Relaxed structures from a DFT study of an O vacancy holding one H in amorphous In-Ga-Zn oxide (In:Ga:Zn = 1:2:1)

They can include metastable forms and reference structures, such as a clean host or a free molecule. Learned potentials proposed many of the starting structures, and made any amorphous part.

A periodic cell (Ga36HIn18O98Zn18, charge +1), relaxed in HSE06:
171
Lattice="13.0268 0 0 0 13.0268 0 0 0 13.0268" pbc="T T T"
Ga 1.208 2.528 0.042
O 12.83 3.774 0.122
Ga 3.413 8.228 0.076
O 8.456 12.861 0.147
Ga 10.348 8.132 0.246
O 8.198 5.363 0.437
O 7.049 2.546 0.617
O 4.898 9.127 0.565
O 10.224 9.966 0.606
Ga 8.595 1.52 0.707
O 12.368 8.478 0.75
Ga 11.999 10.342 0.788
Ga 11.3 3.072 0.922
O 0.343 11.636 1.002
O 2.398 4.249 1.129
Ga 1.591 5.874 1.078
Zn 8.792 11.216 1.092
Ga 0.098 0.425 1.423
O 1.71 1.369 1.419
O 4.304 2.317 1.451
O 2.957 7.093 1.544
O 7.403 9.854 1.616
O 9.688 7.307 1.83
O 11.702 1.564 1.882
O 10.685 4.482 2.034
Ga 9.137 5.515 1.974
Ga 3.807 3.992 2.243
O 5.571 4.5 2.308
Zn 5.638 8.922 2.337
O 0.413 6.163 2.418
In 3.412 0.534 2.457
Ga 8.392 8.517 2.505
O 8.495 1.589 2.562
In 6.4 2.333 2.607
O 6.893 7.463 2.641
Zn 12.669 8.09 2.647
O 11.983 10.177 2.805
O 2.954 11.595 2.873
O 9.496 11.733 2.927
O 5.476 0.401 2.995
In 0.912 11.02 3.096
Ga 2.671 7.788 3.236
Ga 6.442 5.807 3.256
O 1.277 8.944 3.341
O 0.292 0.059 3.481
O 8.145 5.088 3.496
In 12.002 5.193 3.471
O 4.172 8.753 3.525
Ga 9.145 0.31 3.701
Zn 11.95 1.52 3.769
Ga 10.486 10.476 3.846
O 3.236 3.97 4.019
O 9.389 8.963 4.007
O 12.647 3.368 4.217
O 2.849 1.326 4.317
Zn 1.612 2.983 4.307
O 11.939 7.128 4.337
Ga 6.031 12.598 4.534
In 3.519 10.356 4.599
O 6.132 2.751 4.65
O 5.483 6.226 4.724
O 10.579 0.706 4.796
O 2.238 6.766 4.762
O 5.559 10.871 4.839
O 7.733 0.231 4.884
Zn 3.712 5.482 5.116
Zn 4.361 2.242 5.206
Zn 10.034 7.374 5.173
O 1.631 11.111 5.189
In 1.426 0.165 5.399
Ga 8.803 4.946 5.402
Ga 0.528 7.184 5.366
O 11.074 10.95 5.543
O 8.775 3.092 5.684
Ga 7.331 1.878 5.758
O 5.389 0.478 6.021
O 1.027 2.224 6.056
Zn 12.347 3.241 6.187
O 13.011 5.541 6.265
O 3.696 9.209 6.429
Ga 11.161 12.939 6.378
Ga 6.049 6.434 6.458
O 0.358 8.504 6.541
In 6.042 9.931 6.644
H 12.186 5.868 6.677
In 0.237 10.514 6.738
O 7.483 5.365 6.803
O 12.934 12.588 6.767
O 9.621 8.233 6.878
O 4.343 5.773 6.998
O 7.84 10.905 7.038
O 11.291 1.734 7.168
O 3.977 2.419 7.159
Zn 3.211 7.393 7.222
In 9.9 10.233 7.156
O 6.258 8.023 7.337
O 2.608 0.225 7.359
Zn 9.46 2.426 7.382
Ga 4.426 0.552 7.531
O 7.751 1.273 7.523
Ga 2.124 2.209 7.535
O 10.02 12.303 7.703
Ga 8.185 12.531 7.883
O 12.296 3.904 8.093
O 1.601 6.746 8.15
O 2.162 3.935 8.159
Ga 0.737 5.118 8.23
Ga 3.389 9.914 8.154
O 4.946 10.918 8.168
Zn 4.275 4.22 8.258
O 11.846 9.92 8.251
O 1.748 10.651 8.323
O 11.534 6.681 8.411
Zn 12.978 8.075 8.487
Ga 9.972 7.649 8.571
Ga 12.288 2.12 8.713
O 9.281 3.679 8.785
O 1.019 1.651 8.993
O 5.982 3.478 8.969
In 7.499 4.92 8.962
Zn 10.771 4.975 8.964
O 3.698 8.3 9.049
In 1.507 12.573 9.094
O 4.899 0.432 9.272
Zn 5.656 7.939 9.282
O 8.938 6.445 9.467
O 9.752 9.275 9.61
O 7.652 12.216 9.609
Zn 6.1 11.061 9.722
In 6.441 1.731 9.897
O 3.554 5.079 9.997
O 6.171 6.243 10.027
O 12.785 12.307 10.068
O 11.339 1.841 10.216
O 0.745 5.074 10.159
In 2.304 6.926 10.188
In 11.478 10.663 10.154
Zn 2.151 3.722 10.253
O 0.579 8.089 10.367
O 6.595 9.22 10.415
In 9.585 2.87 10.805
O 8.176 1.36 10.905
O 10.746 4.609 10.912
Ga 8.405 9.192 10.852
O 2.495 12.36 10.981
Ga 4.233 12.913 11.02
O 7.923 4.261 11.122
Ga 4.856 5.66 11.124
Ga 11.904 0.409 11.22
O 10.444 12.256 11.173
Ga 8.587 12.526 11.293
O 5.28 11.518 11.463
O 5.054 1.425 11.633
In 9.167 6.025 11.554
In 12.472 5.395 11.735
O 3.799 7.075 11.729
O 2.554 2.726 11.845
O 12.594 10.208 11.896
O 8.15 10.732 11.868
Zn 1.419 11.144 12.101
O 11.043 6.833 12.189
O 8.712 7.988 12.186
Ga 0.418 8.418 12.183
O 5.239 4.324 12.368
O 1.018 6.56 12.515
O 12.966 1.03 12.582
Ga 4.264 2.72 12.623
O 2.016 9.322 12.647
In 6.299 10.093 12.553
Ga 7.061 4.124 12.757
O 9.903 2.534 12.921

A periodic cell (Ga36HIn18O98Zn18, charge +1), relaxed in r2SCAN:
171
Lattice="13.0268 0 0 0 13.0268 0 0 0 13.0268" pbc="T T T"
O 12.829 3.699 0.096
Ga 3.376 8.22 0.129
O 8.378 12.877 0.192
Ga 10.317 8.123 0.282
O 8.087 5.413 0.496
O 7.05 2.547 0.612
O 4.861 9.139 0.622
O 10.172 9.97 0.65
Ga 8.595 1.534 0.73
O 12.316 8.552 0.685
Ga 11.949 10.399 0.715
O 2.92 4.293 0.827
Ga 11.271 3.019 0.88
O 0.326 11.626 0.988
Ga 1.743 5.685 1.141
Zn 8.739 11.228 1.111
O 1.717 1.31 1.269
Ga 0.089 0.402 1.484
O 4.326 2.285 1.574
O 2.964 7.066 1.595
O 7.383 9.923 1.762
O 11.684 1.541 1.887
H 12.275 6.605 1.896
O 9.625 7.315 1.891
O 10.565 4.381 1.972
Ga 9.11 5.503 1.989
In 3.419 0.511 2.448
Ga 3.829 3.953 2.371
O 5.617 4.477 2.364
Zn 5.649 9.066 2.396
O 8.512 1.67 2.595
In 6.39 2.301 2.597
Zn 12.547 8.15 2.641
Ga 8.409 8.578 2.585
O 6.878 7.554 2.697
O 1.178 5.085 2.812
O 11.981 10.156 2.802
O 2.986 11.529 2.773
O 9.565 11.843 2.867
O 5.565 0.377 2.985
In 0.94 10.976 3.029
In 12.139 5.231 3.088
Ga 6.404 5.906 3.187
O 1.232 8.874 3.169
Ga 2.693 7.814 3.268
O 0.313 0.065 3.437
O 8.106 5.138 3.613
O 4.192 8.783 3.562
Ga 9.187 0.386 3.719
Zn 11.981 1.613 3.787
Ga 10.523 10.622 3.826
O 9.475 9.076 4.033
O 12.312 3.474 4.248
O 3.33 3.889 4.166
O 3.176 0.995 4.439
O 11.988 6.957 4.402
Zn 1.343 3.876 4.526
Ga 6.045 12.57 4.52
In 3.52 10.418 4.6
O 5.512 6.152 4.746
O 10.654 0.662 4.797
O 6.277 2.863 4.767
O 7.782 0.105 4.881
O 2.351 6.928 4.889
O 5.561 10.872 4.863
O 1.594 11.096 5.127
Zn 4.31 2.371 5.178
Ga 7.669 4.218 5.214
Zn 3.701 5.519 5.153
Zn 10.559 7.891 5.244
In 1.451 0.236 5.319
Ga 0.549 6.939 5.512
O 11.118 10.921 5.567
O 8.691 2.811 5.704
O 1.07 2.321 5.898
Ga 7.249 1.557 5.95
O 5.595 0.501 6.124
O 0.574 5.17 6.07
Zn 12.284 3.346 6.165
O 0.074 8.42 6.428
O 3.728 9.267 6.438
Ga 11.205 12.973 6.425
Ga 6.003 6.5 6.489
In 0.197 10.469 6.647
O 7.334 5.246 6.731
In 6.03 9.965 6.698
O 9.611 8.212 6.845
O 12.993 12.601 6.76
O 4.311 5.843 7.034
O 4.01 2.463 7.123
Zn 3.149 7.463 7.134
O 7.845 10.915 7.078
O 11.28 1.753 7.167
In 9.884 10.238 7.187
O 2.647 0.26 7.34
Ga 2.116 2.244 7.434
Zn 9.452 2.401 7.436
O 6.311 8.043 7.39
Ga 4.456 0.627 7.558
O 7.815 1.203 7.703
O 10.076 12.287 7.757
Ga 0.761 5.131 8.042
Ga 8.239 12.48 8.035
O 12.27 3.956 8.06
O 1.531 6.838 8.073
O 2.189 3.938 8.165
O 11.837 9.881 8.239
Ga 3.358 9.953 8.166
O 4.899 10.993 8.188
Zn 4.242 4.266 8.27
O 1.683 10.618 8.273
O 11.476 6.734 8.531
Zn 12.908 8.081 8.492
Ga 9.91 7.661 8.588
Ga 12.28 2.17 8.693
O 9.253 3.731 8.759
O 1.001 1.682 8.907
O 5.934 3.516 8.963
In 7.46 4.936 8.984
Zn 10.79 4.99 8.954
O 3.665 8.325 9.034
In 1.417 12.583 8.977
O 4.884 0.503 9.333
Zn 5.603 7.973 9.32
O 8.835 6.488 9.471
O 9.656 9.319 9.576
O 7.714 12.012 9.705
Zn 5.99 11.157 9.763
O 12.658 12.35 9.913
O 3.522 5.115 10.005
O 6.134 6.279 10.037
In 6.28 1.889 10.132
O 0.723 5.144 10.081
In 2.274 6.925 10.136
In 11.429 10.657 10.123
O 11.3 1.866 10.182
Zn 2.083 3.75 10.188
O 0.524 8.03 10.43
O 6.503 9.276 10.458
In 9.533 2.862 10.771
O 8.098 1.34 10.896
O 10.726 4.602 10.892
Ga 8.331 9.24 10.871
O 2.392 12.384 10.924
Ga 4.098 0.007 11.064
Ga 11.792 0.377 11.14
O 7.89 4.256 11.143
Ga 4.818 5.705 11.147
O 10.364 12.22 11.198
Ga 8.514 12.513 11.36
O 5.202 11.65 11.5
In 9.146 6.017 11.565
O 2.405 2.694 11.73
In 12.479 5.385 11.724
O 3.752 7.119 11.734
O 4.846 1.562 11.753
O 12.586 10.267 11.848
O 8.082 10.714 11.997
Zn 1.386 11.163 12.077
O 8.73 8.003 12.159
Ga 0.43 8.402 12.227
O 5.234 4.337 12.321
O 10.982 6.698 12.37
O 12.841 0.899 12.538
In 6.175 10.154 12.55
O 0.967 6.488 12.713
O 1.998 9.338 12.673
Ga 1.034 2.294 12.839
Ga 4.005 2.931 12.752
Ga 7.011 4.137 12.786
O 9.903 2.458 12.856

A periodic cell (Ga36HIn18O98Zn18, charge +1), relaxed in HSE06:
171
Lattice="13.0268 0 0 0 13.0268 0 0 0 13.0268" pbc="T T T"
O 12.82 3.684 0.084
Ga 3.377 8.213 0.119
O 8.408 12.878 0.176
Ga 10.326 8.114 0.281
O 8.095 5.401 0.501
O 7.051 2.547 0.617
O 4.863 9.137 0.59
O 10.181 9.963 0.638
Ga 8.592 1.532 0.724
O 12.316 8.548 0.673
Ga 11.955 10.39 0.704
O 2.943 4.312 0.84
Ga 11.268 3.027 0.887
O 0.313 11.625 0.997
Ga 1.748 5.684 1.145
Zn 8.743 11.219 1.099
O 1.711 1.3 1.268
Ga 0.085 0.399 1.488
O 4.32 2.281 1.572
O 2.949 7.082 1.594
O 7.376 9.916 1.743
O 11.69 1.548 1.88
H 12.227 6.628 1.932
O 9.61 7.315 1.881
O 10.579 4.393 1.985
Ga 9.117 5.502 1.988
Ga 3.848 3.95 2.371
O 5.632 4.464 2.372
Zn 5.633 9.05 2.369
In 3.404 0.516 2.458
O 8.499 1.644 2.587
In 6.391 2.286 2.592
Zn 12.547 8.171 2.649
Ga 8.389 8.571 2.563
O 6.863 7.545 2.677
O 1.144 5.071 2.789
O 11.976 10.159 2.798
O 2.971 11.547 2.79
O 9.548 11.823 2.875
O 5.544 0.387 2.994
In 0.932 10.991 3.036
In 12.131 5.249 3.117
Ga 6.413 5.899 3.185
O 1.228 8.9 3.167
Ga 2.679 7.835 3.26
O 0.31 0.07 3.438
O 4.174 8.806 3.548
O 8.115 5.152 3.62
Ga 9.172 0.364 3.715
Zn 11.962 1.624 3.782
Ga 10.515 10.603 3.82
O 9.456 9.061 4.012
O 3.331 3.906 4.155
O 12.305 3.486 4.257
O 3.158 1.012 4.436
Zn 1.34 3.882 4.517
O 11.978 6.948 4.46
Ga 6.02 12.584 4.529
In 3.507 10.417 4.608
O 5.527 6.156 4.742
O 10.64 0.653 4.785
O 6.283 2.864 4.753
O 7.76 0.105 4.868
O 2.331 6.917 4.852
O 5.531 10.895 4.895
Zn 3.705 5.546 5.137
O 1.596 11.108 5.127
Zn 4.305 2.383 5.173
Ga 7.663 4.222 5.213
Zn 10.49 7.865 5.224
In 1.447 0.24 5.314
Ga 0.552 6.939 5.536
O 11.113 10.888 5.554
O 8.681 2.821 5.706
Ga 7.252 1.559 5.938
O 1.072 2.32 5.898
O 5.587 0.527 6.123
O 0.593 5.169 6.088
Zn 12.3 3.355 6.173
O 3.715 9.267 6.44
Ga 11.203 12.983 6.414
Ga 6.005 6.498 6.487
O 0.18 8.433 6.469
O 7.329 5.245 6.732
In 6.037 9.972 6.699
In 0.209 10.476 6.657
O 12.983 12.596 6.725
O 9.611 8.217 6.859
O 4.313 5.846 7.022
O 4 2.482 7.117
O 7.856 10.902 7.078
O 11.275 1.758 7.162
Zn 3.154 7.464 7.161
In 9.898 10.237 7.175
O 2.651 0.279 7.353
Ga 2.104 2.238 7.437
Zn 9.44 2.404 7.439
O 6.297 8.05 7.37
Ga 4.455 0.666 7.559
O 7.826 1.185 7.677
O 10.079 12.28 7.729
Ga 8.249 12.47 8.024
O 12.273 3.955 8.071
Ga 0.773 5.112 8.062
O 1.547 6.807 8.098
O 2.187 3.912 8.198
O 11.838 9.888 8.236
Ga 3.364 9.954 8.163
O 4.919 10.96 8.199
Zn 4.245 4.27 8.27
O 1.703 10.649 8.267
O 11.468 6.744 8.536
Zn 12.918 8.068 8.497
Ga 9.906 7.668 8.6
Ga 12.265 2.167 8.691
O 9.252 3.729 8.77
O 0.977 1.662 8.892
O 5.946 3.514 8.977
In 7.467 4.931 8.994
Zn 10.793 4.995 8.964
O 3.663 8.329 9.039
In 1.432 12.59 8.993
O 4.899 0.51 9.325
Zn 5.611 7.978 9.315
O 8.844 6.477 9.476
O 9.669 9.314 9.594
O 7.729 12.02 9.697
Zn 6.013 11.152 9.765
O 12.673 12.342 9.916
O 3.527 5.118 10.007
O 6.127 6.271 10.019
In 6.28 1.893 10.141
O 0.72 5.142 10.104
In 2.28 6.922 10.139
In 11.444 10.655 10.118
O 11.287 1.854 10.177
Zn 2.09 3.765 10.217
O 0.544 8.026 10.436
O 6.518 9.27 10.466
In 9.536 2.867 10.778
O 8.098 1.348 10.888
O 10.731 4.598 10.897
Ga 8.344 9.241 10.883
O 2.408 12.386 10.922
Ga 4.112 0.006 11.055
Ga 11.798 0.371 11.13
Ga 4.824 5.702 11.142
O 7.901 4.264 11.153
O 10.373 12.214 11.173
Ga 8.528 12.515 11.347
O 5.21 11.654 11.496
In 9.157 6.012 11.566
O 4.841 1.569 11.74
In 12.478 5.376 11.737
O 3.748 7.105 11.734
O 2.403 2.702 11.756
O 12.591 10.265 11.841
O 8.074 10.718 11.993
O 8.752 7.994 12.15
Zn 1.394 11.152 12.071
Ga 0.437 8.393 12.229
O 5.241 4.336 12.318
O 10.983 6.676 12.383
O 12.838 0.891 12.533
In 6.172 10.156 12.533
O 0.952 6.48 12.729
O 2.002 9.33 12.666
Ga 1.025 2.281 12.842
Ga 4.01 2.932 12.757
Ga 7.017 4.136 12.789
O 9.893 2.477 12.868
